Relaxed structures from a DFT study of the ligand transfer O* + SF4 → O-SF3* + F*, which hands F to a top Al atom (originally bonded to 3 O) on bare amorphous Al2O3

They can include metastable forms and reference structures, such as a clean host or a free molecule. Learned potentials proposed many of the starting structures, and made any amorphous part.

A slab (Al36H6O57), relaxed in r2SCAN+rVV10 with the first 52 atoms held:
99
Lattice="10.3634 0 0 -0.0736 10.699 0 0 0 27.5" pbc="T T F"
H 0.559 4.656 6
H 9.607 0.713 6.199
H 5.632 10.403 6.731
O 0.467 5.129 6.829
O 9.748 10.666 6.761
H 9.216 6.821 7.071
O 5.081 10.394 7.52
H 5.85 3.325 7.611
H 1.074 0.032 7.696
O 8.667 6.339 7.703
O 9.895 2.857 7.856
O 7.309 9.059 7.923
O 7.394 1.112 8.008
O 5.21 2.731 8.013
O 2.407 3.369 8.13
Al 9.449 4.684 8.081
Al 1.776 5.05 8.104
O 2.843 6.349 8.106
Al 8.641 10.293 8.097
O 1.708 0.529 8.281
Al 1.059 2.227 8.485
Al 5.694 1.061 8.626
O 7.882 4.029 8.639
O 9.609 8.793 8.656
Al 8.473 2.212 8.85
Al 5.698 9.097 8.78
Al 8.071 7.672 8.858
O 3.776 9.044 9.201
Al 3.864 3.176 9.336
O 0.419 4.942 9.326
O 9.387 0.712 9.424
Al 3.141 7.388 9.432
O 4.031 1.361 9.509
O 6.329 7.542 9.528
Al 2.936 10.63 9.5
O 5.972 10.427 9.972
Al 6.879 4.149 10.114
O 0.801 2.328 10.245
O 5.134 4.168 10.174
Al 10.305 8.272 10.16
O 1.593 7.613 10.329
O 9.011 7.104 10.36
O 7.605 2.534 10.503
O 2.728 4.054 10.619
Al 0.226 0.58 10.739
O 4.096 6.629 10.674
Al 0.954 4.024 10.781
O 1.936 10.629 10.955
O 7.274 5.504 11.122
Al 5.875 6.843 11.183
O 9.971 9.604 11.252
Al 4.009 4.947 11.604
Al 5.895 10.108 11.679
Al 8.937 6.029 11.775
Al 8.099 1.827 11.995
O 10.137 4.616 11.996
Al 1.843 7.182 12.054
O 6.299 8.391 12.146
O 9.783 1.366 12.178
O 7.265 0.358 12.471
O 0.121 7.357 12.529
O 4.406 10.541 12.547
O 2.456 5.629 12.62
O 5.207 5.95 12.646
O 4.576 3.482 12.701
Al 2.535 10.358 12.695
O 2.561 8.516 12.934
Al 10.093 9.038 12.918
O 2.348 1.488 13.218
O 7.584 2.79 13.414
Al 0.599 1.372 13.526
O 8.529 5.847 13.502
O 0.775 10.313 13.551
Al 3.499 2.629 13.83
Al 6.908 8.333 13.827
O 8.552 9.046 13.788
Al 5.926 3.266 13.851
Al 9.874 4.625 13.882
Al 7.797 10.621 14.138
O 0.004 2.878 14.189
Al 4.855 0.044 14.329
Al 2.384 5.383 14.39
Al 5.117 6.053 14.369
O 5.004 1.806 14.515
O 6.28 9.858 14.588
O 0.696 5.585 14.795
Al 2.703 8.37 14.756
Al 8.735 2.621 14.877
O 2.955 3.866 14.854
O 6.083 4.652 14.922
O 3.523 6.702 14.898
O 6.438 7.08 14.865
O 3.425 9.925 14.947
O 8.696 0.959 15.172
Al 7.713 5.73 15.15
O 8.693 4.234 15.402
O 1.177 8.154 15.521
Al -0.021 6.986 15.594
O 8.763 6.803 16.093

A slab (Al36F4H6O57S), relaxed in r2SCAN+rVV10 with the first 52 atoms held:
104
Lattice="10.3634 0 0 -0.0736 10.699 0 0 0 27.5" pbc="T T F"
H 0.559 4.656 6
H 9.607 0.713 6.199
H 5.632 10.403 6.731
O 0.467 5.129 6.829
O 9.748 10.666 6.761
H 9.216 6.821 7.071
O 5.081 10.394 7.52
H 5.85 3.325 7.611
H 1.074 0.032 7.696
O 8.667 6.339 7.703
O 9.895 2.857 7.856
O 7.309 9.059 7.923
O 7.394 1.112 8.008
O 5.21 2.731 8.013
O 2.407 3.369 8.13
Al 9.449 4.684 8.081
Al 1.776 5.05 8.104
O 2.843 6.349 8.106
Al 8.641 10.293 8.097
O 1.708 0.529 8.281
Al 1.059 2.227 8.485
Al 5.694 1.061 8.626
O 7.882 4.029 8.639
O 9.609 8.793 8.656
Al 8.473 2.212 8.85
Al 5.698 9.097 8.78
Al 8.071 7.672 8.858
O 3.776 9.044 9.201
Al 3.864 3.176 9.336
O 0.419 4.942 9.326
O 9.387 0.712 9.424
Al 3.141 7.388 9.432
O 4.031 1.361 9.509
O 6.329 7.542 9.528
Al 2.936 10.63 9.5
O 5.972 10.427 9.972
Al 6.879 4.149 10.114
O 0.801 2.328 10.245
O 5.134 4.168 10.174
Al 10.305 8.272 10.16
O 1.593 7.613 10.329
O 9.011 7.104 10.36
O 7.605 2.534 10.503
O 2.728 4.054 10.619
Al 0.226 0.58 10.739
O 4.096 6.629 10.674
Al 0.954 4.024 10.781
O 1.936 10.629 10.955
O 7.274 5.504 11.122
Al 5.875 6.843 11.183
O 9.971 9.604 11.252
Al 4.009 4.947 11.604
Al 5.86 10.109 11.679
Al 8.943 6.037 11.771
Al 8.09 1.818 11.982
O 10.133 4.619 11.971
Al 1.851 7.177 12.049
O 9.767 1.359 12.18
O 6.252 8.398 12.167
O 7.253 0.35 12.434
O 0.119 7.312 12.459
O 2.483 5.617 12.602
O 5.231 5.93 12.641
O 4.386 10.56 12.577
Al 2.494 10.346 12.708
O 4.471 3.515 12.802
Al 10.102 8.964 12.919
O 2.562 8.499 12.961
O 2.263 1.449 13.319
O 7.524 2.745 13.432
O 8.512 5.82 13.488
Al 0.464 1.285 13.633
O 0.766 10.244 13.554
O 8.545 9.022 13.732
Al 9.909 4.69 13.842
Al 6.908 8.356 13.835
Al 3.428 2.583 13.885
Al 5.88 3.27 13.896
Al 7.868 10.615 14.053
O 0.045 2.942 14.153
Al 4.862 0.033 14.358
Al 2.406 5.43 14.353
Al 5.185 6.068 14.364
O 4.945 1.811 14.569
O 6.343 9.924 14.604
O 0.736 5.602 14.719
Al 8.758 2.657 14.792
Al 2.7 8.348 14.807
O 9.008 0.952 14.895
O 3.581 6.667 14.886
O 6.491 7.093 14.883
O 2.821 3.836 14.964
O 6.067 4.646 14.954
O 3.483 9.873 15.015
Al 7.814 5.787 15.185
O 8.706 4.222 15.421
O 1.226 8.064 15.595
Al 0.224 6.745 16.061
O 8.886 6.782 16.118
F 1.886 2.01 16.431
S 1.548 3.535 16.672
F 1.012 5.784 17.288
F 2.815 3.864 17.483
F 0.708 3.171 17.963

A slab (Al36F4H6O57S), relaxed in r2SCAN+rVV10 with the first 52 atoms held:
104
Lattice="10.3634 0 0 -0.0736 10.699 0 0 0 27.5" pbc="T T F"
H 0.559 4.656 6
H 9.607 0.713 6.199
H 5.632 10.403 6.731
O 0.467 5.129 6.829
O 9.748 10.666 6.761
H 9.216 6.821 7.071
O 5.081 10.394 7.52
H 5.85 3.325 7.611
H 1.074 0.032 7.696
O 8.667 6.339 7.703
O 9.895 2.857 7.856
O 7.309 9.059 7.923
O 7.394 1.112 8.008
O 5.21 2.731 8.013
O 2.407 3.369 8.13
Al 9.449 4.684 8.081
Al 1.776 5.05 8.104
O 2.843 6.349 8.106
Al 8.641 10.293 8.097
O 1.708 0.529 8.281
Al 1.059 2.227 8.485
Al 5.694 1.061 8.626
O 7.882 4.029 8.639
O 9.609 8.793 8.656
Al 8.473 2.212 8.85
Al 5.698 9.097 8.78
Al 8.071 7.672 8.858
O 3.776 9.044 9.201
Al 3.864 3.176 9.336
O 0.419 4.942 9.326
O 9.387 0.712 9.424
Al 3.141 7.388 9.432
O 4.031 1.361 9.509
O 6.329 7.542 9.528
Al 2.936 10.63 9.5
O 5.972 10.427 9.972
Al 6.879 4.149 10.114
O 0.801 2.328 10.245
O 5.134 4.168 10.174
Al 10.305 8.272 10.16
O 1.593 7.613 10.329
O 9.011 7.104 10.36
O 7.605 2.534 10.503
O 2.728 4.054 10.619
Al 0.226 0.58 10.739
O 4.096 6.629 10.674
Al 0.954 4.024 10.781
O 1.936 10.629 10.955
O 7.274 5.504 11.122
Al 5.875 6.843 11.183
O 9.971 9.604 11.252
Al 4.009 4.947 11.604
Al 5.86 10.11 11.679
Al 8.946 6.039 11.771
Al 8.089 1.819 11.983
O 10.138 4.632 11.969
Al 1.854 7.181 12.049
O 9.763 1.35 12.174
O 6.252 8.398 12.169
O 7.251 0.351 12.434
O 0.125 7.315 12.465
O 2.482 5.617 12.606
O 5.229 5.93 12.641
O 4.386 10.564 12.579
Al 2.494 10.353 12.706
O 4.472 3.511 12.798
Al 10.107 8.968 12.921
O 2.572 8.503 12.955
O 2.265 1.459 13.336
O 7.521 2.743 13.433
O 8.517 5.832 13.49
O 0.772 10.252 13.548
Al 0.46 1.296 13.629
O 8.548 9.025 13.733
Al 9.912 4.691 13.849
Al 6.912 8.357 13.835
Al 3.435 2.589 13.896
Al 5.883 3.273 13.895
O 0.028 2.95 14.112
Al 7.871 10.619 14.052
Al 4.866 0.034 14.358
Al 2.4 5.431 14.354
Al 5.181 6.07 14.363
O 4.949 1.812 14.574
O 6.347 9.926 14.606
Al 8.77 2.661 14.792
O 0.739 5.582 14.753
Al 2.698 8.355 14.798
O 9.015 0.954 14.893
O 3.576 6.67 14.896
O 6.491 7.093 14.882
O 2.881 3.861 14.991
O 6.048 4.646 14.963
O 3.49 9.873 15.021
Al 7.82 5.792 15.187
O 8.69 4.226 15.413
O 1.211 8.074 15.562
Al 0.226 6.755 16.063
O 8.886 6.784 16.129
F 1.203 3.272 16.812
S 2.519 4.015 17.094
F 3.44 2.754 17.161
F 1.046 5.882 17.333
F 2.305 3.99 18.657

A slab (Al36F4H6O57S), relaxed in r2SCAN+rVV10 with the first 52 atoms held:
104
Lattice="10.3634 0 0 -0.0736 10.699 0 0 0 27.5" pbc="T T F"
H 0.559 4.656 6
H 9.607 0.713 6.199
H 5.632 10.403 6.731
O 0.467 5.129 6.829
O 9.748 10.666 6.761
H 9.216 6.821 7.071
O 5.081 10.394 7.52
H 5.85 3.325 7.611
H 1.074 0.032 7.696
O 8.667 6.339 7.703
O 9.895 2.857 7.856
O 7.309 9.059 7.923
O 7.394 1.112 8.008
O 5.21 2.731 8.013
O 2.407 3.369 8.13
Al 9.449 4.684 8.081
Al 1.776 5.05 8.104
O 2.843 6.349 8.106
Al 8.641 10.293 8.097
O 1.708 0.529 8.281
Al 1.059 2.227 8.485
Al 5.694 1.061 8.626
O 7.882 4.029 8.639
O 9.609 8.793 8.656
Al 8.473 2.212 8.85
Al 5.698 9.097 8.78
Al 8.071 7.672 8.858
O 3.776 9.044 9.201
Al 3.864 3.176 9.336
O 0.419 4.942 9.326
O 9.387 0.712 9.424
Al 3.141 7.388 9.432
O 4.031 1.361 9.509
O 6.329 7.542 9.528
Al 2.936 10.63 9.5
O 5.972 10.427 9.972
Al 6.879 4.149 10.114
O 0.801 2.328 10.245
O 5.134 4.168 10.174
Al 10.305 8.272 10.16
O 1.593 7.613 10.329
O 9.011 7.104 10.36
O 7.605 2.534 10.503
O 2.728 4.054 10.619
Al 0.226 0.58 10.739
O 4.096 6.629 10.674
Al 0.954 4.024 10.781
O 1.936 10.629 10.955
O 7.274 5.504 11.122
Al 5.875 6.843 11.183
O 9.971 9.604 11.252
Al 4.009 4.947 11.604
Al 5.891 10.112 11.686
Al 8.915 6.021 11.752
Al 8.15 1.826 11.998
O 10.143 4.675 11.959
Al 1.873 7.194 12.062
O 6.31 8.393 12.149
O 9.81 1.29 12.251
O 7.242 0.383 12.466
O 2.475 5.63 12.621
O 5.217 5.948 12.64
O 0.173 7.394 12.573
Al 2.508 10.362 12.644
O 4.394 10.501 12.594
O 4.573 3.48 12.707
Al 10.088 9.06 12.905
O 2.659 8.503 12.956
O 2.376 1.444 13.204
O 7.579 2.819 13.385
O 8.537 5.89 13.486
O 0.847 10.233 13.547
Al 0.649 1.329 13.774
Al 3.495 2.605 13.816
Al 5.929 3.258 13.848
Al 9.895 4.679 13.844
Al 6.933 8.344 13.828
O 8.562 9.083 13.791
O 10.325 2.964 14.049
Al 7.793 10.659 14.121
Al 4.864 0.034 14.353
Al 2.407 5.344 14.382
Al 5.155 6.035 14.36
O 5.001 1.792 14.523
O 6.292 9.86 14.592
Al 2.778 8.298 14.745
Al 8.753 2.68 14.827
O 0.729 5.625 14.774
O 2.946 3.826 14.858
O 6.104 4.644 14.92
O 3.559 6.652 14.905
O 6.456 7.086 14.864
Al 7.75 5.762 15.146
O 3.512 9.849 15.143
O 8.661 1.019 15.153
O 8.717 4.281 15.402
F 1.034 1.268 15.538
Al 0.037 7.015 15.588
O 1.293 8.146 15.637
O 8.809 6.868 16.061
S 1.968 10.567 16.731
F 3.017 1.06 16.931
F 2.757 9.642 17.747
F 1.035 0.331 17.845

A slab (Al36F4H6O57S), relaxed in r2SCAN+rVV10 with the first 52 atoms held:
104
Lattice="10.3634 0 0 -0.0736 10.699 0 0 0 27.5" pbc="T T F"
H 0.559 4.656 6
H 9.607 0.713 6.199
H 5.632 10.403 6.731
O 0.467 5.129 6.829
O 9.748 10.666 6.761
H 9.216 6.821 7.071
O 5.081 10.394 7.52
H 5.85 3.325 7.611
H 1.074 0.032 7.696
O 8.667 6.339 7.703
O 9.895 2.857 7.856
O 7.309 9.059 7.923
O 7.394 1.112 8.008
O 5.21 2.731 8.013
O 2.407 3.369 8.13
Al 9.449 4.684 8.081
Al 1.776 5.05 8.104
O 2.843 6.349 8.106
Al 8.641 10.293 8.097
O 1.708 0.529 8.281
Al 1.059 2.227 8.485
Al 5.694 1.061 8.626
O 7.882 4.029 8.639
O 9.609 8.793 8.656
Al 8.473 2.212 8.85
Al 5.698 9.097 8.78
Al 8.071 7.672 8.858
O 3.776 9.044 9.201
Al 3.864 3.176 9.336
O 0.419 4.942 9.326
O 9.387 0.712 9.424
Al 3.141 7.388 9.432
O 4.031 1.361 9.509
O 6.329 7.542 9.528
Al 2.936 10.63 9.5
O 5.972 10.427 9.972
Al 6.879 4.149 10.114
O 0.801 2.328 10.245
O 5.134 4.168 10.174
Al 10.305 8.272 10.16
O 1.593 7.613 10.329
O 9.011 7.104 10.36
O 7.605 2.534 10.503
O 2.728 4.054 10.619
Al 0.226 0.58 10.739
O 4.096 6.629 10.674
Al 0.954 4.024 10.781
O 1.936 10.629 10.955
O 7.274 5.504 11.122
Al 5.875 6.843 11.183
O 9.971 9.604 11.252
Al 4.009 4.947 11.604
Al 5.908 10.103 11.67
Al 8.942 6.057 11.813
Al 8.115 1.829 11.989
O 10.145 4.643 12.022
Al 1.834 7.173 12.048
O 6.315 8.386 12.138
O 9.791 1.369 12.18
O 7.264 0.369 12.475
O 0.109 7.34 12.499
O 4.417 10.529 12.522
O 2.456 5.625 12.618
O 5.207 5.945 12.633
O 4.56 3.453 12.655
Al 2.538 10.355 12.696
O 2.559 8.509 12.92
Al 10.113 9.019 12.932
O 2.35 1.482 13.206
O 7.607 2.81 13.402
Al 0.605 1.378 13.528
O 8.522 5.884 13.586
O 0.779 10.314 13.554
Al 3.501 2.615 13.813
Al 5.919 3.213 13.768
Al 6.942 8.312 13.802
O 8.567 9.046 13.79
Al 9.911 4.701 13.925
Al 7.812 10.619 14.132
O 0.033 2.908 14.18
Al 4.886 0.034 14.293
Al 5.117 6.051 14.345
Al 2.411 5.37 14.377
O 5.019 1.789 14.474
O 6.3 9.834 14.582
Al 2.756 8.378 14.733
O 2.98 3.856 14.838
O 6.021 4.587 14.834
O 6.481 7.046 14.837
Al 8.769 2.647 14.856
O 0.747 5.613 14.865
O 3.55 6.696 14.882
O 3.446 9.944 14.905
O 8.703 0.982 15.15
Al 7.542 5.546 15.179
O 8.754 4.264 15.416
O 1.289 8.189 15.562
Al 0.489 6.832 16.121
O 9.042 7.239 16.282
F 7.228 5.749 16.925
F 7.199 8.181 17.45
F 0.674 6.235 17.663
S 8.466 7.297 17.677
F 9.315 8.534 18.218

A slab (Al36F4H6O57S), relaxed in r2SCAN+rVV10 with the first 52 atoms held:
104
Lattice="10.3634 0 0 -0.0736 10.699 0 0 0 27.5" pbc="T T F"
H 0.559 4.656 6
H 9.607 0.713 6.199
H 5.632 10.403 6.731
O 0.467 5.129 6.829
O 9.748 10.666 6.761
H 9.216 6.821 7.071
O 5.081 10.394 7.52
H 5.85 3.325 7.611
H 1.074 0.032 7.696
O 8.667 6.339 7.703
O 9.895 2.857 7.856
O 7.309 9.059 7.923
O 7.394 1.112 8.008
O 5.21 2.731 8.013
O 2.407 3.369 8.13
Al 9.449 4.684 8.081
Al 1.776 5.05 8.104
O 2.843 6.349 8.106
Al 8.641 10.293 8.097
O 1.708 0.529 8.281
Al 1.059 2.227 8.485
Al 5.694 1.061 8.626
O 7.882 4.029 8.639
O 9.609 8.793 8.656
Al 8.473 2.212 8.85
Al 5.698 9.097 8.78
Al 8.071 7.672 8.858
O 3.776 9.044 9.201
Al 3.864 3.176 9.336
O 0.419 4.942 9.326
O 9.387 0.712 9.424
Al 3.141 7.388 9.432
O 4.031 1.361 9.509
O 6.329 7.542 9.528
Al 2.936 10.63 9.5
O 5.972 10.427 9.972
Al 6.879 4.149 10.114
O 0.801 2.328 10.245
O 5.134 4.168 10.174
Al 10.305 8.272 10.16
O 1.593 7.613 10.329
O 9.011 7.104 10.36
O 7.605 2.534 10.503
O 2.728 4.054 10.619
Al 0.226 0.58 10.739
O 4.096 6.629 10.674
Al 0.954 4.024 10.781
O 1.936 10.629 10.955
O 7.274 5.504 11.122
Al 5.875 6.843 11.183
O 9.971 9.604 11.252
Al 4.009 4.947 11.604
Al 5.909 10.105 11.669
Al 8.944 6.056 11.814
Al 8.116 1.831 11.989
O 10.146 4.641 12.024
Al 1.834 7.172 12.047
O 6.318 8.387 12.134
O 9.791 1.373 12.179
O 7.267 0.368 12.473
O 0.108 7.337 12.494
O 4.419 10.53 12.522
O 2.459 5.625 12.618
O 5.206 5.954 12.638
O 4.566 3.453 12.651
Al 2.538 10.359 12.689
O 2.559 8.514 12.91
Al 10.122 9.016 12.938
O 2.354 1.487 13.199
O 7.609 2.807 13.405
Al 0.611 1.385 13.521
O 0.782 10.322 13.547
O 8.519 5.88 13.587
Al 3.506 2.616 13.809
Al 5.921 3.214 13.768
Al 6.945 8.312 13.794
O 8.57 9.045 13.795
Al 9.911 4.7 13.93
Al 7.814 10.62 14.127
O 0.032 2.905 14.184
Al 4.886 0.032 14.294
Al 2.411 5.368 14.379
Al 5.116 6.061 14.351
O 5.021 1.788 14.472
O 6.302 9.831 14.58
Al 2.741 8.384 14.723
O 2.989 3.857 14.835
O 6.017 4.592 14.829
O 6.488 7.056 14.847
Al 8.77 2.641 14.86
O 0.749 5.607 14.868
O 3.543 6.705 14.884
O 3.447 9.941 14.908
O 8.695 0.977 15.159
Al 7.542 5.537 15.179
O 8.749 4.257 15.422
O 1.241 8.204 15.497
Al 0.536 6.826 16.141
O 9.072 7.136 16.318
F 7.189 5.75 16.92
S 8.235 7.492 17.51
F 0.946 6.25 17.632
F 9.115 8.716 18.04
F 8.701 6.57 18.668

A slab (Al36F4H6O57S), relaxed in r2SCAN+rVV10 with the first 52 atoms held:
104
Lattice="10.3634 0 0 -0.0736 10.699 0 0 0 27.5" pbc="T T F"
H 0.559 4.656 6
H 9.607 0.713 6.199
H 5.632 10.403 6.731
O 0.467 5.129 6.829
O 9.748 10.666 6.761
H 9.216 6.821 7.071
O 5.081 10.394 7.52
H 5.85 3.325 7.611
H 1.074 0.032 7.696
O 8.667 6.339 7.703
O 9.895 2.857 7.856
O 7.309 9.059 7.923
O 7.394 1.112 8.008
O 5.21 2.731 8.013
O 2.407 3.369 8.13
Al 9.449 4.684 8.081
Al 1.776 5.05 8.104
O 2.843 6.349 8.106
Al 8.641 10.293 8.097
O 1.708 0.529 8.281
Al 1.059 2.227 8.485
Al 5.694 1.061 8.626
O 7.882 4.029 8.639
O 9.609 8.793 8.656
Al 8.473 2.212 8.85
Al 5.698 9.097 8.78
Al 8.071 7.672 8.858
O 3.776 9.044 9.201
Al 3.864 3.176 9.336
O 0.419 4.942 9.326
O 9.387 0.712 9.424
Al 3.141 7.388 9.432
O 4.031 1.361 9.509
O 6.329 7.542 9.528
Al 2.936 10.63 9.5
O 5.972 10.427 9.972
Al 6.879 4.149 10.114
O 0.801 2.328 10.245
O 5.134 4.168 10.174
Al 10.305 8.272 10.16
O 1.593 7.613 10.329
O 9.011 7.104 10.36
O 7.605 2.534 10.503
O 2.728 4.054 10.619
Al 0.226 0.58 10.739
O 4.096 6.629 10.674
Al 0.954 4.024 10.781
O 1.936 10.629 10.955
O 7.274 5.504 11.122
Al 5.875 6.843 11.183
O 9.971 9.604 11.252
Al 4.009 4.947 11.604
Al 5.891 10.116 11.676
Al 8.962 6.049 11.783
Al 8.099 1.834 11.997
O 10.145 4.613 12.01
Al 1.828 7.171 12.043
O 6.291 8.395 12.139
O 9.78 1.384 12.174
O 7.251 0.374 12.483
O 0.096 7.327 12.471
O 4.401 10.545 12.537
O 2.453 5.627 12.624
O 4.581 3.47 12.676
O 5.203 5.957 12.652
Al 2.526 10.367 12.686
O 2.542 8.524 12.893
Al 10.117 9.003 12.956
O 2.344 1.511 13.202
O 7.592 2.813 13.415
Al 0.6 1.39 13.511
O 8.541 5.85 13.523
O 0.771 10.337 13.535
Al 3.503 2.634 13.816
Al 5.919 3.246 13.824
Al 6.905 8.336 13.805
O 8.543 9.049 13.792
Al 9.905 4.645 13.892
Al 7.785 10.622 14.144
O -0.006 2.88 14.208
Al 4.842 0.038 14.317
Al 2.387 5.387 14.393
Al 5.091 6.064 14.369
O 5.003 1.799 14.501
O 6.263 9.842 14.586
Al 2.649 8.388 14.711
O 3.018 3.891 14.844
O 0.712 5.55 14.845
Al 8.727 2.634 14.888
O 6.065 4.642 14.889
O 3.509 6.732 14.894
O 6.469 7.061 14.852
O 3.39 9.936 14.911
Al 7.647 5.648 15.071
O 8.633 0.977 15.202
O 1.059 8.165 15.31
O 8.689 4.253 15.435
Al 0.284 6.825 16.013
O 8.811 6.81 16.156
F 7.471 8.38 17.194
F 7.104 5.948 17.346
F 0.746 6.436 17.56
S 8.188 7.091 17.729
F 7.295 7.267 19.12
